Relaxed structures from a DFT study of these cases:
- W on In's site near the interface of amorphous Al2O3 on amorphous In3GaZn2O8
- W on In's site with added H near the interface of amorphous Al2O3 on amorphous In3GaZn2O8

They can include metastable forms and reference structures, such as a clean host or a free molecule. Learned potentials proposed many of the starting structures, and made any amorphous part.

A periodic cell (Al52Ga10HIn29O158WZn20, charge +2), relaxed in HSE06:
271
Lattice="11 0 0 0 11 0 0 0 26.1985" pbc="T T T"
O 0.324 10.032 0.22
O 7.531 9.437 0.271
In 8.232 3.516 0.374
O 5.425 7.111 0.376
In 2.563 3.717 0.627
Zn 3.603 0.315 0.749
Zn 6.911 0.211 0.774
O 9.19 5.181 0.985
Ga 5.701 5.273 0.98
O 6.024 3.227 1.102
In 3.437 7.438 1.12
In 9.393 9.091 1.075
O 1.305 7.689 1.155
O 3.841 5.194 1.403
In 0.071 5.993 1.406
Zn 0.061 2.403 1.609
O 9.192 2.256 1.679
O 3.264 9.652 1.744
O 3.294 2.021 1.895
Zn 1.328 9.707 1.962
O 1.034 3.967 2.282
O 5.845 0.139 2.408
O 9.46 7.479 2.385
O 0.867 0.79 2.573
O 8.852 10.503 2.567
In 5.361 2.14 2.724
O 6.492 5.725 2.669
Zn 8.431 5.742 2.689
O 3.939 7.245 3.16
Zn 4.087 5.14 3.401
Ga 10.317 0.097 3.491
Ga 2.343 1.552 3.472
Zn 8.873 2.727 3.502
O 0.559 6.496 3.617
O 0.231 9.442 3.635
In 4.236 9.458 3.582
O 7.158 1.981 3.917
O 9.41 4.516 3.997
Ga 10.192 7.732 4.089
In 7.239 10.724 4.114
O 4.707 3.478 4.15
O 6.11 8.96 4.196
O 3.494 0.343 4.295
In 0.621 4.432 4.318
Zn 2.306 7.086 4.277
In 6.364 6.914 4.524
O 10.029 1.5 4.595
O 2.652 5.257 4.843
O 1.76 2.574 4.902
O 8.49 7.153 4.956
O 2.893 8.694 5.212
Zn 1.139 9.494 5.4
In 6.281 2.898 5.575
O 6.802 5.01 5.647
O 8.779 10.217 5.575
O 10.777 8.119 5.887
Zn 4.3 0.542 6.032
O 6.324 0.554 5.966
In 8.909 5.03 6.013
In 3.087 3.874 6.23
O 5.157 6.963 6.248
O 0.05 4.88 6.291
In 9.112 1.1 6.446
Zn 1.139 1.577 6.529
O 4.508 2.414 6.637
O 8.073 2.998 6.746
In 8.803 8.431 6.744
O 1.14 10.649 6.9
Zn 0.313 6.601 7.063
In 3.832 8.247 7.071
Zn 5.812 5.477 7.285
O 10.568 2.034 7.49
O 9.259 6.479 7.607
O 4.33 10.285 7.583
O 2.104 2.823 7.778
O 1.707 7.776 7.889
O 7.163 8.851 7.944
In 6.408 10.84 7.963
O 4.149 4.712 8.101
Ga 0.862 9.476 8.26
O 8.31 0.631 8.373
In 3.995 2.551 8.731
In 7.732 2.828 8.82
O 10.131 9.227 8.916
O 5.933 1.73 9.008
O 6.774 4.904 8.96
In 0.357 3.037 9.067
O 4.348 7.967 9.12
Zn 8.599 5.702 9.237
O 9.423 3.943 9.675
In 6.512 8.11 9.73
Zn 2.195 7.528 9.844
In 3.911 10.025 9.768
O 3.331 1.006 9.945
O 1.794 9.657 9.857
In 4.764 5.318 10.037
In 9.299 0.133 10.096
O 10.896 1.353 10.323
O 6.01 10.066 10.334
O 1.722 3.824 10.426
O 8.452 7.229 10.499
Ga 10.077 8.134 10.484
Zn 1.568 0.518 10.625
O 0.44 6.954 10.679
O 4.559 3.341 10.777
O 7.974 1.792 10.863
Zn 5.943 1.824 11.03
O 3.14 6.323 11.047
O 5.94 6.71 11.156
Ga 2.917 2.942 11.629
O 9.691 9.639 11.575
In 9.151 3.211 11.704
In 1.332 5.364 11.844
O 3.718 9.335 11.958
Zn 7.651 6.447 12.215
O 2.169 1.387 12.289
Zn 5.48 10.268 12.286
In 4.355 7.28 12.541
O 10.88 3.569 12.583
O 8.016 4.636 12.743
O 5.547 1.078 12.766
O 2.788 4.195 12.958
Ga 10.207 9.864 13.339
O 5.876 8.741 13.408
H 5.203 5.962 13.468
O 10.315 0.723 13.568
Ga 1.028 1.496 13.686
O 8.118 7.677 13.719
In 2.559 9.517 13.664
O 0.541 5.773 13.768
O 0.548 8.683 13.76
Zn 4.183 4.691 14.115
O 2.897 7.469 14.056
Al 10.975 4.183 14.215
O 5.779 3.643 14.321
Ga 6.047 1.802 14.361
O 7.887 2.291 14.431
Al 7.552 4.087 14.374
O 1.699 0.066 14.639
Al 0.803 7.176 14.744
W 7.12 8.755 14.776
O 0.946 2.874 14.862
O 9.107 9.755 14.851
O 6.646 10.489 15.086
O 9.543 4.371 15.237
In 9.266 1.091 15.417
O 7.336 5.508 15.489
O 10.206 7.235 15.727
O 5.933 7.734 15.842
O 3.157 9.314 15.771
O 4.106 5.859 15.911
Al 3.374 7.554 15.917
Al 9.027 5.931 15.995
O 5.368 1.518 16.092
O 1.779 6.737 16.177
Al 9.824 8.882 16.29
Al 1.968 10.508 16.342
O 3.036 3.528 16.381
Al 5.802 5.801 16.419
Al 1.326 2.634 16.639
O 8.102 8.459 16.646
O 10.5 2.037 16.837
Al 2.39 5.151 16.762
Al 6.303 0.216 16.9
O 0.33 9.691 16.879
O 8.105 0.346 16.973
O 2.13 1.12 16.962
Al 4.553 2.856 17.02
O 0.691 4.319 17.095
Al 9.891 3.673 17.334
O 5.742 4.172 17.279
O 5.565 9.731 17.505
O 8.982 5.262 17.626
Al 6.609 8.221 17.599
O 8.161 2.969 17.653
O 3.827 7.685 17.849
O 6.619 6.402 17.963
Al 7.332 4.476 18.063
O 2.603 10.194 18.206
Al 8.077 1.401 18.381
Al 4.094 9.331 18.373
O 4.127 2.077 18.523
O 2.581 5.313 18.513
O 6.415 0.93 18.711
Al 0.858 9.592 18.67
Al 2.547 1.117 18.783
O 1.449 2.585 18.825
Al 1.137 4.375 19.129
Al 2.782 6.94 19.094
O 10.214 3.506 19.174
O 1.378 7.988 19.221
O 6.853 8.44 19.328
O 10.178 9.085 19.256
O 0.794 0.213 19.519
O 9.317 0.938 19.509
Al 10.897 1.871 19.521
O 0.086 5.758 19.499
Al 7.233 6.719 19.744
O 7.524 4.711 19.831
Al 5.101 1.514 19.913
Al 9.47 5.034 19.933
Al 10.679 7.432 19.938
O 8.943 6.79 20.059
O 4.512 9.36 20.117
Al 9.442 10.323 20.254
O 3.375 0.801 20.431
Al 6.287 9.694 20.48
O 3.502 6.722 20.702
O 1.827 4.275 20.934
O 5.989 6.295 20.934
O 5.928 2.8 20.954
O 7.948 10.062 21.039
O 5.761 0.341 21.188
O 0.419 1.886 21.265
Al 6.179 4.549 21.304
Al 0.891 0.175 21.432
Al 3.675 10.307 21.442
O 1.952 9.774 21.498
O 9.839 4.622 21.627
Al 2.913 5.42 21.712
O 0.112 7.42 21.661
O 10.349 10.405 21.738
Al 4.903 7.429 21.796
Al 1.327 3.064 22.104
O 6.158 8.727 22.058
Al 6.557 1.627 22.244
O 4.347 4.51 22.272
Al 1.646 8.136 22.407
Al 0.08 5.742 22.528
O 3.543 8.411 22.614
O 8.182 2.286 22.688
Al 7.585 9.554 22.686
O 7.18 4.807 22.822
O 1.861 6.292 22.829
O 2.701 2.351 23.007
Al 8.833 4.097 22.986
O 4.003 10.926 23.184
O 0.616 4.032 23.344
O 0.974 0.363 23.407
Al 10.447 9.998 23.435
O 7.039 0.068 23.524
Al 4.118 3.266 23.486
O 8.982 8.888 23.51
O 5.555 2.243 23.65
O 5.075 6.699 23.583
Al 2.62 0.77 23.817
O 9.762 5.854 23.763
O 0.718 8.788 23.884
Al 6.489 5.795 24.129
Al 4.089 8.037 24.24
Al 8.56 1.517 24.256
Al 5.404 10.89 24.29
Al 9.211 7.35 24.426
O 9.825 0.315 24.583
O 9.346 3.329 24.616
O 7.486 7.122 24.797
O 5.344 9.181 24.824
Al 0.075 3.795 24.974
O 3.989 3.343 25.266
Al 0.531 0.558 25.359
O 2.777 7.996 25.364
O 2.351 0.494 25.496
O 6.443 4.639 25.468
O 7.439 1.795 25.62
Al 5.675 2.582 25.554
Al 0.97 8.374 25.636
O 5.177 0.768 25.827
O 10.22 7.733 25.81
Al 6.502 8.234 25.784
O 0.509 2.283 25.857
O 0.993 4.906 25.984

A periodic cell (Al52Ga10HIn29O158WZn20, charge +1, net moment 1 μB), relaxed in HSE06:
271
Lattice="11 0 0 0 11 0 0 0 26.1985" pbc="T T T"
O 0.33 10.034 0.207
O 7.536 9.442 0.253
In 8.219 3.526 0.379
O 5.414 7.116 0.355
In 2.562 3.715 0.629
Zn 6.939 0.221 0.778
Zn 3.613 0.315 0.752
O 9.192 5.189 0.965
Ga 5.695 5.277 0.972
O 6.021 3.225 1.089
In 3.428 7.44 1.117
O 1.298 7.689 1.143
In 9.393 9.09 1.074
O 3.837 5.198 1.39
In 0.076 5.984 1.416
Zn 0.055 2.396 1.612
O 9.184 2.262 1.669
O 3.262 9.649 1.734
O 3.287 2.022 1.885
Zn 1.327 9.715 1.962
O 1.028 3.966 2.272
O 5.845 0.146 2.384
O 9.46 7.478 2.376
O 8.848 10.515 2.543
O 0.861 0.785 2.566
O 6.494 5.727 2.646
In 5.357 2.141 2.719
Zn 8.431 5.744 2.681
O 3.928 7.242 3.152
Zn 4.088 5.149 3.4
Ga 10.306 0.09 3.496
Ga 2.338 1.551 3.469
Zn 8.867 2.73 3.499
O 0.556 6.489 3.604
O 0.224 9.438 3.626
In 4.225 9.45 3.585
O 7.154 1.983 3.908
O 9.409 4.52 3.985
O 4.709 3.485 4.133
Ga 10.19 7.726 4.085
In 7.23 10.727 4.107
O 6.112 8.955 4.163
O 3.498 0.346 4.279
In 0.62 4.424 4.318
Zn 2.299 7.084 4.286
In 6.365 6.914 4.523
O 10.032 1.51 4.581
O 2.646 5.254 4.832
O 1.76 2.574 4.898
O 8.492 7.153 4.945
O 2.886 8.697 5.206
Zn 1.131 9.495 5.4
O 8.79 10.221 5.547
In 6.274 2.903 5.57
O 6.798 5.017 5.64
O 10.78 8.112 5.879
Zn 4.289 0.546 6.028
O 6.313 0.549 5.951
In 8.907 5.025 6.012
In 3.079 3.894 6.246
O 5.147 6.971 6.242
O 0.05 4.877 6.288
In 9.114 1.105 6.435
Zn 1.147 1.575 6.53
O 4.499 2.419 6.627
O 8.072 3.001 6.734
In 8.802 8.435 6.734
O 1.137 10.647 6.902
Zn 0.308 6.598 7.072
In 3.822 8.25 7.078
Zn 5.813 5.492 7.284
O 10.571 2.031 7.482
O 9.261 6.482 7.602
O 4.319 10.292 7.584
O 2.102 2.824 7.785
O 1.702 7.775 7.896
O 7.161 8.855 7.936
In 6.406 10.842 7.951
O 4.147 4.713 8.099
Ga 0.861 9.476 8.267
O 8.308 0.641 8.363
In 3.997 2.552 8.728
In 7.727 2.831 8.814
O 10.13 9.228 8.928
O 5.927 1.724 9.007
O 6.774 4.906 8.96
In 0.351 3.04 9.063
O 4.339 7.974 9.134
Zn 8.599 5.705 9.231
O 9.429 3.949 9.68
In 6.512 8.109 9.728
Zn 2.209 7.527 9.847
In 3.908 10.043 9.766
O 1.793 9.666 9.866
O 3.317 1.026 9.963
In 4.779 5.319 10.035
In 9.285 0.124 10.094
O 10.874 1.364 10.336
O 6.008 10.066 10.342
O 1.714 3.814 10.441
O 8.463 7.221 10.51
Ga 10.086 8.13 10.492
Zn 1.546 0.521 10.627
O 0.458 6.958 10.7
O 4.566 3.342 10.789
O 7.967 1.791 10.871
Zn 5.948 1.833 11.034
O 3.149 6.314 11.059
O 5.949 6.712 11.179
Ga 2.92 2.921 11.623
O 9.697 9.631 11.591
In 9.167 3.203 11.694
In 1.345 5.358 11.847
O 3.721 9.338 11.975
Zn 7.667 6.434 12.21
O 2.164 1.373 12.3
Zn 5.489 10.27 12.275
In 4.357 7.289 12.534
O 10.882 3.518 12.624
O 5.545 1.077 12.777
O 8.044 4.63 12.769
O 2.785 4.172 12.966
Ga 10.21 9.86 13.346
O 5.894 8.748 13.413
H 5.196 5.981 13.5
O 10.311 0.717 13.593
Ga 1.019 1.509 13.688
O 8.119 7.644 13.75
In 2.554 9.525 13.666
O 0.539 5.763 13.773
O 0.549 8.683 13.786
Zn 4.19 4.695 14.089
O 2.899 7.47 14.062
Al 10.983 4.173 14.235
O 5.771 3.636 14.327
Ga 6.044 1.792 14.37
Al 7.535 4.077 14.377
O 7.882 2.291 14.465
O 1.694 0.07 14.648
Al 0.808 7.168 14.748
W 7.125 8.746 14.779
O 0.956 2.869 14.888
O 9.101 9.74 14.854
O 6.649 10.485 15.107
O 9.578 4.361 15.299
In 9.275 1.091 15.431
O 7.343 5.486 15.508
O 10.214 7.228 15.739
O 5.938 7.724 15.849
O 3.158 9.314 15.779
O 4.104 5.855 15.921
Al 3.374 7.552 15.914
Al 9.031 5.931 16.011
O 5.37 1.512 16.103
O 1.782 6.731 16.183
Al 9.826 8.876 16.291
Al 1.966 10.507 16.343
O 3.043 3.521 16.399
Al 5.8 5.794 16.423
Al 1.337 2.631 16.659
O 8.11 8.448 16.661
Al 2.407 5.149 16.766
Al 6.314 0.208 16.898
O 10.508 2.03 16.862
O 0.329 9.691 16.885
O 8.117 0.34 16.984
O 2.138 1.114 16.973
Al 4.558 2.848 17.03
O 0.705 4.319 17.114
Al 9.895 3.679 17.317
O 5.74 4.168 17.29
O 5.57 9.728 17.513
O 8.165 2.972 17.65
O 8.984 5.269 17.649
Al 6.611 8.215 17.601
O 3.83 7.683 17.852
O 6.617 6.396 17.968
Al 7.333 4.476 18.064
O 2.604 10.189 18.216
Al 8.08 1.405 18.382
Al 4.096 9.328 18.372
O 4.129 2.07 18.533
O 2.59 5.313 18.519
O 6.42 0.931 18.711
Al 0.859 9.592 18.673
Al 2.549 1.111 18.792
O 1.458 2.583 18.829
Al 1.135 4.377 19.119
Al 2.781 6.941 19.094
O 10.219 3.509 19.168
O 1.376 7.986 19.22
O 6.851 8.434 19.33
O 10.179 9.088 19.261
O 0.793 0.215 19.519
O 9.317 0.944 19.515
Al 10.898 1.873 19.512
O 0.088 5.762 19.496
Al 7.233 6.715 19.745
O 7.522 4.708 19.834
Al 5.106 1.508 19.918
Al 9.471 5.035 19.919
Al 10.677 7.433 19.937
O 8.943 6.791 20.059
O 4.512 9.356 20.119
Al 9.444 10.328 20.255
O 3.374 0.793 20.44
Al 6.288 9.692 20.477
O 3.5 6.727 20.703
O 1.823 4.28 20.933
O 5.985 6.292 20.93
O 5.931 2.798 20.955
O 7.949 10.058 21.035
O 5.769 0.34 21.183
O 0.419 1.89 21.26
Al 6.178 4.547 21.302
Al 0.892 0.18 21.434
Al 3.667 10.292 21.447
O 1.942 9.767 21.488
O 9.84 4.624 21.617
Al 2.912 5.422 21.709
O 0.11 7.42 21.659
O 10.348 10.413 21.739
Al 4.902 7.431 21.791
Al 1.323 3.068 22.102
O 6.16 8.723 22.054
Al 6.563 1.622 22.247
O 4.346 4.511 22.263
Al 1.642 8.138 22.405
Al 0.078 5.743 22.521
O 3.544 8.421 22.608
O 8.186 2.292 22.684
Al 7.583 9.557 22.683
O 7.179 4.813 22.817
O 1.861 6.295 22.826
O 2.701 2.359 23.001
Al 8.835 4.11 22.982
O 4.002 10.93 23.179
O 0.611 4.037 23.341
O 0.983 0.367 23.397
Al 10.446 10.002 23.434
O 7.03 0.069 23.511
Al 4.12 3.27 23.482
O 8.982 8.893 23.503
O 5.556 2.248 23.642
O 5.067 6.699 23.571
O 9.752 5.859 23.749
Al 2.625 0.781 23.816
O 0.717 8.792 23.876
Al 6.483 5.8 24.124
Al 4.087 8.037 24.238
Al 8.58 1.543 24.259
Al 5.404 10.89 24.286
Al 9.205 7.355 24.42
O 9.831 0.325 24.573
O 9.347 3.336 24.61
O 7.479 7.129 24.784
O 5.342 9.181 24.813
Al 0.076 3.798 24.976
O 3.988 3.345 25.258
Al 0.537 0.56 25.36
O 2.771 7.998 25.353
O 2.356 0.504 25.493
Al 5.673 2.578 25.549
O 6.439 4.646 25.459
O 7.443 1.799 25.609
Al 0.966 8.376 25.632
O 5.177 0.771 25.814
O 10.215 7.743 25.795
Al 6.5 8.24 25.78
O 0.503 2.284 25.851
O 0.997 4.91 25.976

A periodic cell (Al52Ga10In30O158Zn20), relaxed in r2SCAN:
270
Lattice="11 0 0 0 11 0 0 0 26.1985" pbc="T T T"
O 0.288 10.064 0.225
O 7.505 9.466 0.286
In 8.224 3.534 0.355
O 5.422 7.128 0.399
In 2.515 3.747 0.642
Zn 6.865 0.238 0.781
Zn 3.55 0.349 0.751
O 9.146 5.217 0.995
Ga 5.686 5.289 0.986
O 5.987 3.26 1.12
In 3.411 7.462 1.107
O 1.271 7.734 1.143
In 9.376 9.105 1.089
O 3.817 5.224 1.412
In 0.04 6.029 1.413
Zn 0.026 2.403 1.626
O 9.155 2.263 1.69
O 3.251 9.682 1.735
O 3.287 2.042 1.915
Zn 1.314 9.718 1.962
O 1.001 3.981 2.267
O 5.839 0.136 2.434
O 9.45 7.49 2.427
O 0.862 0.792 2.573
O 8.869 10.509 2.6
O 6.479 5.726 2.693
Zn 8.423 5.73 2.727
In 5.348 2.154 2.762
O 3.92 7.287 3.153
Zn 4.143 5.207 3.408
Ga 10.338 0.08 3.538
Ga 2.343 1.54 3.483
Zn 8.874 2.741 3.521
O 0.578 6.519 3.625
In 4.267 9.466 3.574
O 0.272 9.439 3.677
O 7.162 1.982 3.929
O 9.432 4.524 4.015
Ga 10.207 7.741 4.143
In 7.276 10.713 4.149
O 4.728 3.538 4.187
O 6.152 8.941 4.185
O 3.524 0.356 4.304
In 0.653 4.445 4.321
Zn 2.314 7.128 4.316
O 10.04 1.514 4.599
In 6.431 6.915 4.577
O 2.677 5.291 4.82
O 1.777 2.58 4.9
O 8.55 7.151 5.037
O 2.955 8.707 5.265
Zn 1.194 9.491 5.448
In 6.327 2.888 5.622
O 8.859 10.165 5.594
O 6.865 5.007 5.657
O 10.853 8.099 5.941
O 6.376 0.489 5.995
Zn 4.349 0.486 6.053
In 8.973 5.007 6.079
In 3.165 3.891 6.191
O 0.122 4.877 6.308
O 5.209 6.964 6.293
In 9.193 1.058 6.478
Zn 1.206 1.586 6.557
O 4.531 2.369 6.599
O 8.145 2.969 6.738
In 8.893 8.41 6.88
O 1.144 10.654 6.947
Zn 0.398 6.579 7.12
In 3.907 8.245 7.169
Zn 5.921 5.501 7.321
O 10.626 2.078 7.491
O 4.352 10.288 7.618
O 9.37 6.432 7.695
O 2.158 2.849 7.753
O 1.798 7.76 7.933
In 6.485 10.752 8.018
O 4.226 4.714 8.053
O 7.244 8.739 8.102
Ga 0.94 9.459 8.317
O 8.413 0.563 8.382
In 4.046 2.543 8.695
In 7.835 2.796 8.839
O 6.005 1.733 8.9
O 6.893 4.848 8.916
O 10.211 9.163 8.979
In 0.421 3.045 9.104
Zn 8.67 5.679 9.341
O 4.428 8.015 9.272
O 9.485 3.896 9.744
Zn 2.341 7.497 9.882
O 1.868 9.644 9.915
In 4.005 10.088 9.871
O 3.316 1.057 9.962
In 4.861 5.227 10.025
In 6.688 8.2 10.072
In 9.36 0.051 10.156
O 6.124 10.246 10.219
O 10.927 1.353 10.354
O 1.843 3.781 10.426
O 8.605 7.202 10.63
Ga 10.244 8.111 10.62
Zn 1.575 0.478 10.664
O 4.656 3.267 10.712
O 0.59 6.901 10.704
Zn 6.003 1.62 10.895
O 8.02 1.655 10.857
O 3.271 6.282 11.089
O 6.097 6.435 11.172
Ga 3.051 2.818 11.589
O 9.95 9.641 11.681
In 9.221 3.005 11.792
In 1.447 5.306 11.895
O 3.873 9.47 11.993
O 2.204 1.326 12.327
Zn 7.882 6.361 12.35
In 4.625 7.42 12.319
O 5.349 1.149 12.62
O 10.953 3.616 12.571
O 6.484 8.55 12.578
O 7.994 4.452 12.678
Zn 5.676 10.291 12.655
O 2.879 4.091 12.918
O 10.18 0.93 13.379
Ga 10.527 10.001 13.479
Ga 0.939 1.568 13.592
In 2.607 9.42 13.627
O 0.671 8.501 13.702
O 0.672 5.737 13.867
O 3.512 7.497 13.978
O 8.455 6.973 14.092
Ga 5.913 1.855 14.195
O 5.64 3.689 14.153
Al 10.95 4.197 14.235
Al 7.431 4.056 14.319
O 7.75 2.269 14.4
Zn 3.869 4.355 14.459
O 1.295 10.895 14.479
In 7.268 8.581 14.588
O 6.337 10.469 14.648
O 0.955 2.88 14.833
Al 0.674 7.147 14.877
O 9.358 9.88 14.915
O 9.48 4.373 15.191
In 9.167 1.07 15.359
O 7.152 5.322 15.555
Al 8.847 6.057 15.74
O 3.106 9.377 15.685
Al 3.668 7.604 15.831
O 4.032 5.733 15.908
O 10.252 7.235 15.924
O 5.648 7.627 15.919
O 5.241 1.539 15.952
O 1.93 6.873 16.065
Al 1.836 10.484 16.248
Al 6.133 0.033 16.304
O 3.01 3.521 16.332
Al 9.772 8.882 16.378
Al 5.704 5.808 16.473
Al 1.261 2.647 16.613
Al 2.365 5.229 16.704
O 8.079 8.442 16.676
O 7.797 0.378 16.826
O 2.068 1.105 16.821
O 10.415 2.075 16.759
O 0.305 9.696 16.91
Al 4.519 2.824 17.011
O 0.666 4.377 16.997
Al 9.767 3.729 17.205
O 5.628 4.157 17.376
O 5.482 9.81 17.356
O 8.878 5.285 17.493
Al 6.512 8.25 17.476
O 8.039 2.921 17.68
O 3.833 7.742 17.857
Al 7.284 4.497 18.022
O 6.56 6.409 18.001
O 2.565 10.232 18.17
Al 7.854 1.305 18.332
Al 4.078 9.408 18.326
O 4.136 1.947 18.468
O 2.52 5.362 18.464
Al 2.489 1.092 18.709
O 1.413 2.6 18.686
Al 0.842 9.607 18.654
Al 1.057 4.415 19.039
O 10.188 3.555 19.076
Al 2.769 6.987 19.054
O 6.423 0.666 19.16
O 1.349 8.012 19.223
O 6.789 8.573 19.23
O 10.137 9.116 19.235
O 9.272 0.921 19.331
Al 10.82 1.897 19.4
O 0.762 0.252 19.453
O 0.019 5.797 19.457
Al 7.178 6.872 19.679
O 7.519 4.68 19.816
Al 9.4 5.06 19.881
Al 10.624 7.465 19.903
Al 4.992 1.525 19.99
O 8.882 6.835 20.032
O 4.489 9.54 20.049
Al 9.398 10.376 20.208
Al 6.282 10 20.266
O 3.231 0.906 20.464
O 3.496 6.764 20.661
O 1.788 4.306 20.869
O 5.991 6.345 20.898
O 5.847 2.851 20.956
O 7.898 10.229 21.034
O 0.366 1.938 21.173
Al 6.233 4.599 21.215
Al 0.897 0.237 21.345
O 5.525 0.396 21.408
O 1.952 9.835 21.49
Al 3.704 10.409 21.465
O 9.797 4.648 21.589
O 0.064 7.474 21.629
Al 2.877 5.459 21.659
O 10.346 10.46 21.675
Al 4.905 7.49 21.752
Al 1.282 3.099 22.046
O 6.115 8.802 21.978
Al 6.46 1.708 22.264
O 4.275 4.565 22.284
Al 1.62 8.187 22.361
Al 0.037 5.787 22.483
O 3.52 8.434 22.585
Al 7.514 9.603 22.627
O 8.117 2.3 22.681
O 7.159 4.833 22.791
O 1.818 6.332 22.777
O 2.644 2.389 22.998
Al 8.802 4.099 22.955
O 0.573 4.057 23.309
O 3.903 10.925 23.288
O 0.899 0.422 23.412
O 8.938 8.936 23.446
Al 10.42 10.054 23.378
Al 4.047 3.329 23.492
O 7.015 0.102 23.581
O 5.073 6.745 23.567
O 5.499 2.314 23.679
O 9.746 5.91 23.734
Al 2.54 0.826 23.843
O 0.683 8.831 23.857
Al 6.469 5.816 24.104
Al 8.435 1.449 24.231
Al 4.061 8.068 24.208
Al 5.351 10.906 24.316
Al 9.182 7.409 24.382
O 9.757 0.321 24.581
O 9.295 3.384 24.599
O 7.469 7.142 24.792
O 5.317 9.196 24.838
Al 0.028 3.843 24.947
O 3.925 3.381 25.282
O 2.747 8.021 25.341
Al 0.449 0.601 25.364
O 6.4 4.651 25.45
O 2.273 0.574 25.531
O 7.391 1.815 25.636
Al 5.625 2.631 25.567
Al 0.935 8.41 25.61
O 5.132 0.803 25.849
O 10.182 7.768 25.79
Al 6.487 8.251 25.786
O 0.424 2.332 25.861
O 0.952 4.957 25.965
